Relaxed crystal structures

Sr2PdWO6 (Fm-3m), relaxed in r2SCAN:
{"group": "Fm-3m", "cell": {"a": 8.111}, "sites": [["Sr", "8c", 0.25, 0.25, 0.25], ["W", "4b", 0.5, 0.5, 0.5], ["Pd", "4a", 0, 0, 0], ["O", "24e", 0.265, 0, 0]]}

Sr2CrVO6 (Fm-3m), relaxed in r2SCAN:
{"group": "Fm-3m", "cell": {"a": 7.665}, "sites": [["Sr", "8c", 0.25, 0.25, 0.25], ["V", "4b", 0.5, 0.5, 0.5], ["Cr", "4a", 0, 0, 0], ["O", "24e", 0.2547, 0, 0]]}
